Relaxed surfaces of SeLa2Ni2 (P63/mmc)

Miller indices refer to the conventional cell with roughly a = 4.1 Å, c = 15.9 Å. A slab's termination, or an adsorbate's site, needn't be the most stable one. Unless it was free, the lattice is the bulk crystal's, which may come from another functional.

A (0001) slab (8 La, 8 Ni and 4 Se atoms, net moment 1.1 μB), relaxed in r2SCAN:
20
Lattice="4.0927 0 0 0 7.0887 0 0 0 31.6222" pbc="T T F"
Se 0 7.083 8.1
La 2.046 1.08 9.871
La 0 4.823 9.979
Ni 2.046 3.532 11.673
Ni 2.046 5.91 11.832
Ni 0 0.023 11.936
Ni 0 2.372 11.855
La 2.046 1.191 13.812
La 0 4.717 13.787
Se 2.046 3.553 15.811
Se 0 7.08 15.812
La 0 2.353 17.81
La 2.046 5.916 17.835
Ni 2.046 3.522 19.686
Ni 2.046 1.172 19.767
Ni 0 4.723 19.791
Ni 0 0.012 19.949
La 2.046 5.81 21.643
La 0 2.464 21.751
Se 2.046 3.55 23.522

A (0001) slab (4 La, 4 Ni and 2 Se atoms, net moment 0.6 μB), relaxed in r2SCAN with the first 5 atoms held:
10
Lattice="4.0927 0 0 -2.0463 3.5444 0 0 0 29.6001" pbc="T T F"
Ni 0 0 11.816
Ni 0 2.363 11.816
La 2.046 1.181 13.789
Se 0 0 15.811
La 0 2.363 17.833
Se 0 0 7.998
La 2.046 1.181 9.595
Ni 0 0 19.906
Ni 2.046 1.181 19.873
La 0 2.363 21.535

A (10-12) slab (16 La, 16 Ni and 8 Se atoms, net moment 2.4 μB), relaxed in r2SCAN:
40
Lattice="4.0927 0 0 0 17.4837 0 0 0 29.1595" pbc="T T F"
La 0 11.366 7.974
Ni 2.046 9.521 8.406
Ni 0 8.971 9.354
La 2.046 6.761 9.498
Se 2.046 13.061 9.525
Se 0 4.376 9.564
La 2.046 2.116 10.098
Ni 0 0.136 10.563
La 2.046 10.31 11.159
Ni 0 8.01 11.45
La 0 14.572 11.355
Ni 2.046 16.817 11.389
Ni 2.046 7.503 12.453
La 0 5.321 12.689
Se 2.046 2.985 12.931
Se 0 11.783 12.928
La 0 0.62 13.221
Ni 2.046 15.815 13.468
La 0 8.897 14.39
Ni 0 15.362 14.515
Ni 2.046 6.672 14.645
La 2.046 13.137 14.769
Ni 0 6.219 15.691
La 2.046 3.93 15.938
Se 0 1.565 16.228
Se 2.046 10.251 16.231
La 2.046 16.713 16.47
Ni 0 14.531 16.706
Ni 2.046 14.024 17.71
Ni 0 5.217 17.771
La 2.046 7.462 17.805
La 0 11.724 18
Ni 2.046 4.414 18.597
La 0 2.434 19.062
Se 2.046 0.174 19.595
Se 0 8.973 19.635
La 0 15.272 19.662
Ni 2.046 13.063 19.805
Ni 0 12.512 20.753
La 2.046 10.668 21.186

A (10-13) slab (32 La, 32 Ni and 16 Se atoms, net moment 5 μB), relaxed in r2SCAN:
80
Lattice="8.1853 0 0 2.0463 19.1961 0 0 0 27.4437" pbc="T T F"
Se 2.047 19.043 7.843
La 6.139 15.786 8.679
La 2.047 16.253 8.775
Ni 4.112 14.01 8.882
Ni 8.167 14.009 8.881
Se 2.05 8.627 9.12
Se 6.136 8.636 9.134
La 4.095 6.296 9.278
La 8.184 6.325 9.273
Ni 2.083 4.277 9.425
Ni 6.104 4.278 9.424
La 4.084 11.018 9.461
La 8.194 11.018 9.462
Ni 2.047 13.294 9.636
Ni 6.139 13.182 9.715
La 1.92 1.168 9.794
La 6.266 1.169 9.794
Ni 4.094 3.241 10.056
Ni 8.185 3.388 10.116
Se 4.159 17.266 10.646
Se 8.12 17.266 10.645
Ni 2.046 11.917 11.505
Ni 6.139 11.88 11.602
La 4.088 14.218 11.672
La 8.191 14.218 11.672
Ni 4.093 1.981 11.991
Ni 8.186 1.972 11.965
La 2.053 4.296 12.123
La 6.132 4.296 12.125
Se 4.093 6.677 12.213
Se 8.185 6.676 12.21
La 2.046 9.024 12.343
La 6.139 9.031 12.352
Ni 4.07 11.226 12.476
Ni 8.208 11.226 12.475
La 2.046 18.29 12.792
La 6.139 18.296 12.792
Ni 2.048 1.312 12.931
Ni 6.138 1.313 12.931
Se 2.046 15.273 13.721
Se 6.139 15.266 13.722
Ni 4.091 10.031 14.513
Ni 8.186 10.03 14.512
La 2.046 12.243 14.651
La 6.139 12.249 14.652
Ni 2.069 0.117 14.968
Ni 6.116 0.117 14.968
La 4.093 2.319 15.101
La 8.185 2.312 15.091
Se 2.046 4.666 15.23
Se 6.139 4.667 15.234
La 4.086 7.047 15.32
La 8.192 7.047 15.318
Ni 2.046 9.362 15.453
Ni 6.138 9.371 15.478
La 4.098 16.321 15.771
La 8.18 16.321 15.772
Ni 2.046 18.66 15.842
Ni 6.139 18.622 15.938
Se 4.027 13.273 16.798
Se 8.25 13.273 16.798
Ni 6.139 7.955 17.328
Ni 2.045 8.102 17.388
La 4.219 10.175 17.65
La 8.058 10.174 17.65
Ni 2.046 17.357 17.729
Ni 6.138 17.245 17.807
La 2.055 0.325 17.983
La 6.13 0.325 17.982
Ni 4.056 7.066 18.019
Ni 8.221 7.065 18.019
La 2.044 5.047 18.166
La 6.14 5.018 18.171
Se 4.089 2.716 18.324
Se 8.188 2.707 18.31
Ni 4.074 16.529 18.562
Ni 8.203 16.531 18.562
La 6.138 14.286 18.668
La 2.046 14.753 18.765
Se 6.138 11.496 19.6

A (11-28) slab (32 La, 32 Ni and 16 Se atoms, net moment 4.5 μB), relaxed in r2SCAN:
80
Lattice="7.0887 0 0 0 22.8785 0 0 0 25.6812" pbc="T T F"
Se 3.452 7.205 7.707
Se 3.636 18.644 7.707
La 2.406 4.364 8.018
La 4.499 10.172 7.99
La 4.683 15.803 8.018
La 2.59 21.611 7.99
Ni 3.528 1.502 8.246
Ni 1.237 1.555 8.248
Ni 3.561 12.942 8.246
Ni 5.852 12.994 8.248
Se 7.077 5.558 9.099
Se 0.012 16.997 9.099
La 5.99 2.649 9.223
La 1.099 14.088 9.223
La 1.134 8.503 9.275
Ni 6.994 11.219 9.27
Ni 2.275 11.313 9.342
La 5.954 19.942 9.275
Ni 0.094 22.658 9.27
Ni 4.813 22.752 9.342
La 4.692 7.077 10.615
La 2.396 18.516 10.615
La 2.386 1.287 10.747
Se 3.559 4.193 10.675
Ni 3.464 9.826 10.688
Ni 5.826 9.805 10.662
La 4.702 12.727 10.747
Se 3.53 15.632 10.675
Ni 1.263 21.244 10.662
Ni 3.624 21.265 10.688
Se 7.028 2.685 12.077
La 1.129 5.598 12.1
Ni 2.297 8.347 12.105
Ni 7.031 8.343 12.092
La 1.14 11.169 12.118
Se 0.061 14.124 12.077
La 5.96 17.038 12.1
Ni 0.058 19.782 12.092
Ni 4.792 19.786 12.105
La 5.949 22.608 12.118
Se 3.606 1.158 13.604
La 4.684 4.114 13.563
Ni 3.487 6.94 13.589
Ni 5.841 6.936 13.576
La 4.673 9.684 13.581
Se 3.483 12.598 13.604
La 2.404 15.553 13.563
Ni 1.247 18.375 13.576
Ni 3.602 18.379 13.589
La 2.415 21.124 13.581
La 1.158 2.556 14.934
La 5.931 13.995 14.934
Ni 2.282 5.478 15.019
Ni 7.009 5.457 14.993
Se 0.014 11.09 15.007
Ni 0.08 16.896 14.993
Ni 4.807 16.917 15.019
Se 7.074 22.529 15.007
La 1.148 8.206 15.066
La 5.941 19.645 15.066
Ni 5.82 3.97 16.34
Ni 1.269 15.409 16.34
Ni 3.45 4.064 16.412
La 4.679 6.78 16.406
Ni 3.639 15.503 16.412
La 2.41 18.219 16.406
La 4.643 1.195 16.458
La 2.446 12.634 16.458
Se 3.533 9.725 16.582
Se 3.556 21.164 16.582
Ni 0.017 2.341 17.436
Ni 2.307 2.288 17.433
Ni 4.781 13.728 17.433
Ni 7.072 13.78 17.436
La 0.955 5.111 17.691
La 5.95 10.919 17.664
La 6.134 16.55 17.691
La 1.139 22.358 17.664
Se 6.997 8.077 17.974
Se 0.092 19.517 17.974

A (20-23) slab (28 La, 28 Ni and 14 Se atoms, net moment 4.3 μB), relaxed in r2SCAN with the first 39 atoms held:
70
Lattice="4.0927 0 0 2.0463 33.6865 0 0 0 30.4315" pbc="T T F"
Se 2.046 21.629 12.102
Ni 2.046 0.435 12.522
La 4.093 19.337 12.584
Ni 2.046 8.763 12.802
Se 4.093 12.928 12.942
La 4.093 27.666 12.865
La 2.046 31.876 13.02
Ni 2.046 17.092 13.083
La 4.093 6.518 13.3
Ni 2.046 25.42 13.363
Se 2.046 4.226 13.783
Ni 4.093 16.719 14.204
La 4.093 1.935 14.266
La 4.093 10.263 14.546
Ni 4.093 25.047 14.484
Se 2.046 29.211 14.624
La 2.046 14.473 14.702
Ni 4.093 33.376 14.764
Ni 2.046 8.018 15.044
La 2.046 22.802 14.982
Se 4.093 20.51 15.465
La 2.046 18.219 15.948
Ni 2.046 33.003 15.885
Ni 4.093 7.645 16.165
La 2.046 26.547 16.228
Se 2.046 11.809 16.306
Ni 4.093 15.973 16.446
La 4.093 30.757 16.383
La 2.046 5.399 16.664
Ni 4.093 24.301 16.726
Se 4.093 3.107 17.146
La 2.046 0.816 17.629
Ni 2.046 15.6 17.567
Ni 2.046 23.928 17.847
La 2.046 9.144 17.909
Se 4.093 28.093 17.987
La 4.093 13.355 18.065
Ni 2.046 32.257 18.127
La 4.093 21.683 18.345
La 4.093 12.255 8.055
Ni 2.046 10.417 8.588
Se 2.046 14.104 9.502
Ni 4.093 9.924 9.572
La 2.046 28.544 9.701
La 2.046 7.701 9.977
Ni 4.093 26.675 10.209
Se 4.093 5.328 10.284
La 2.046 3.105 11.026
La 2.046 11.387 11.238
Ni 2.046 26.216 11.203
Se 4.093 30.319 11.156
La 4.093 15.479 11.392
Ni 4.093 1.176 11.663
Ni 4.093 9.129 11.742
La 4.093 23.98 11.672
Ni 4.093 6.854 18.323
Se 2.046 19.471 18.978
Ni 4.093 31.958 19.119
Ni 2.046 6.183 19.246
La 4.093 17.062 19.27
Ni 2.046 14.824 19.734
La 2.046 29.68 19.724
Se 4.093 10.708 19.771
La 4.093 4.243 19.898
Se 2.046 2.057 20.642
Ni 4.093 14.353 20.719
La 2.046 33.348 20.954
La 2.046 12.491 21.232
Ni 4.093 31.205 21.275
Ni 2.046 30.91 22.19

A (10-13) slab with N added as an adsorbate (24 La, 1 N, 24 Ni and 12 Se atoms), relaxed in RPBE with the first 39 atoms held:
61
Lattice="8.3493 0 0 2.0873 19.3256 0 0 0 24.6169" pbc="T T F"
Se 2.083 19.125 6.605
La 6.262 15.852 7.487
Ni 4.181 14.078 7.642
La 2.086 16.313 7.566
Ni 8.351 14.084 7.667
Se 2.091 8.659 7.903
Se 6.26 8.665 7.918
La 4.177 6.313 8.065
La 8.349 6.342 8.064
Ni 2.129 4.323 8.158
Ni 6.22 4.325 8.163
La 4.166 11.057 8.295
La 8.361 11.06 8.307
Ni 2.096 13.319 8.449
La 1.947 1.149 8.543
Ni 6.26 13.237 8.496
La 6.401 1.151 8.553
Ni 4.174 3.185 8.744
Ni 8.351 3.362 8.823
Se 4.24 17.307 9.431
Se 8.281 17.32 9.429
Ni 2.084 11.978 10.396
Ni 6.266 11.959 10.467
La 4.171 14.229 10.526
La 8.357 14.237 10.522
Ni 4.185 2.02 10.801
Ni 8.337 2 10.779
La 2.093 4.248 10.926
La 6.257 4.25 10.93
Se 4.175 6.619 11.058
Se 8.349 6.619 11.058
La 2.092 8.989 11.187
La 6.257 8.99 11.191
Ni 4.164 11.219 11.316
Ni 8.361 11.239 11.338
La 2.08 18.327 11.595
La 6.265 18.335 11.59
Ni 2.083 1.28 11.65
Ni 6.265 1.261 11.721
Se 2.02 15.333 12.543
Se 6.329 15.343 12.546
Ni 8.349 9.842 13.245
Ni 4.175 9.853 13.252
Ni 4.177 19.219 13.59
Ni 8.35 19.251 13.662
La 4.167 2.129 13.825
La 8.357 2.124 13.819
La 2.245 12.36 13.819
La 6.108 12.363 13.822
La 8.348 6.915 14.045
Ni 2.093 8.945 13.955
Ni 6.256 8.948 13.962
La 4.176 6.907 14.054
Se 2.088 4.55 14.197
Se 6.262 4.548 14.195
Ni 2.104 18.426 14.391
Ni 6.249 18.447 14.413
N 4.175 13.477 14.452
La 4.172 15.705 14.574
La 8.348 16.37 14.593
Se 8.356 13.586 15.561

A (10-13) slab with N added as an adsorbate (24 La, 1 N, 24 Ni and 12 Se atoms), relaxed in RPBE with the first 39 atoms held:
61
Lattice="8.3493 0 0 2.0873 19.3256 0 0 0 24.6169" pbc="T T F"
Se 2.083 19.125 6.605
La 6.262 15.852 7.487
Ni 4.181 14.078 7.642
La 2.086 16.313 7.566
Ni 8.351 14.084 7.667
Se 2.091 8.659 7.903
Se 6.26 8.665 7.918
La 4.177 6.313 8.065
La 8.349 6.342 8.064
Ni 2.129 4.323 8.158
Ni 6.22 4.325 8.163
La 4.166 11.057 8.295
La 8.361 11.06 8.307
Ni 2.096 13.319 8.449
La 1.947 1.149 8.543
Ni 6.26 13.237 8.496
La 6.401 1.151 8.553
Ni 4.174 3.185 8.744
Ni 8.351 3.362 8.823
Se 4.24 17.307 9.431
Se 8.281 17.32 9.429
Ni 2.084 11.978 10.396
Ni 6.266 11.959 10.467
La 4.171 14.229 10.526
La 8.357 14.237 10.522
Ni 4.185 2.02 10.801
Ni 8.337 2 10.779
La 2.093 4.248 10.926
La 6.257 4.25 10.93
Se 4.175 6.619 11.058
Se 8.349 6.619 11.058
La 2.092 8.989 11.187
La 6.257 8.99 11.191
Ni 4.164 11.219 11.316
Ni 8.361 11.239 11.338
La 2.08 18.327 11.595
La 6.265 18.335 11.59
Ni 2.083 1.28 11.65
Ni 6.265 1.261 11.721
Se 6.202 15.213 12.646
Se 2.112 15.234 12.67
Ni 8.344 9.851 13.273
Ni 4.174 10.044 13.364
Ni 2.116 0.024 13.602
La 1.95 12.1 13.551
La 6.4 12.064 13.584
Ni 8.382 19.316 13.649
La 4.18 2.245 13.801
La 8.349 2.155 13.836
Ni 2.131 8.915 13.951
Ni 6.212 8.909 13.957
La 4.173 6.926 14.054
La 8.349 6.903 14.061
Se 2.073 4.598 14.215
Se 6.275 4.599 14.218
Ni 2.123 18.599 14.373
Ni 6.311 18.671 14.508
La 8.163 16.175 14.808
La 4.279 16.492 14.813
Se 8.357 13.247 15.544
N 6.237 17.09 15.48

A (10-13) slab (24 La, 24 Ni and 12 Se atoms), relaxed in RPBE with the first 39 atoms held:
60
Lattice="8.3493 0 0 2.0873 19.3256 0 0 0 24.6169" pbc="T T F"
Se 2.083 19.125 6.605
La 6.262 15.852 7.487
Ni 4.181 14.078 7.642
La 2.086 16.313 7.566
Ni 8.351 14.084 7.667
Se 2.091 8.659 7.903
Se 6.26 8.665 7.918
La 4.177 6.313 8.065
La 8.349 6.342 8.064
Ni 2.129 4.323 8.158
Ni 6.22 4.325 8.163
La 4.166 11.057 8.295
La 8.361 11.06 8.307
Ni 2.096 13.319 8.449
La 1.947 1.149 8.543
Ni 6.26 13.237 8.496
La 6.401 1.151 8.553
Ni 4.174 3.185 8.744
Ni 8.351 3.362 8.823
Se 4.24 17.307 9.431
Se 8.281 17.32 9.429
Ni 2.084 11.978 10.396
Ni 6.266 11.959 10.467
La 4.171 14.229 10.526
La 8.357 14.237 10.522
Ni 4.185 2.02 10.801
Ni 8.337 2 10.779
La 2.093 4.248 10.926
La 6.257 4.25 10.93
Se 4.175 6.619 11.058
Se 8.349 6.619 11.058
La 2.092 8.989 11.187
La 6.257 8.99 11.191
Ni 4.164 11.219 11.316
Ni 8.361 11.239 11.338
La 2.08 18.327 11.595
La 6.265 18.335 11.59
Ni 2.083 1.28 11.65
Ni 6.265 1.261 11.721
Se 2.155 15.244 12.685
Se 6.196 15.253 12.684
Ni 8.348 9.878 13.293
Ni 4.175 10.054 13.373
Ni 2.089 0.007 13.621
La 1.951 12.09 13.565
La 6.399 12.092 13.575
Ni 8.341 19.247 13.667
La 4.182 2.187 13.822
La 8.339 2.184 13.813
Ni 2.13 8.913 13.954
Ni 6.22 8.917 13.958
La 4.174 6.925 14.051
La 8.348 6.9 14.053
Se 2.089 4.574 14.2
Se 6.259 4.578 14.215
Ni 2.089 18.483 14.448
La 8.35 16.256 14.548
Ni 6.253 18.489 14.472
La 4.174 16.704 14.622
Se 8.354 13.443 15.509
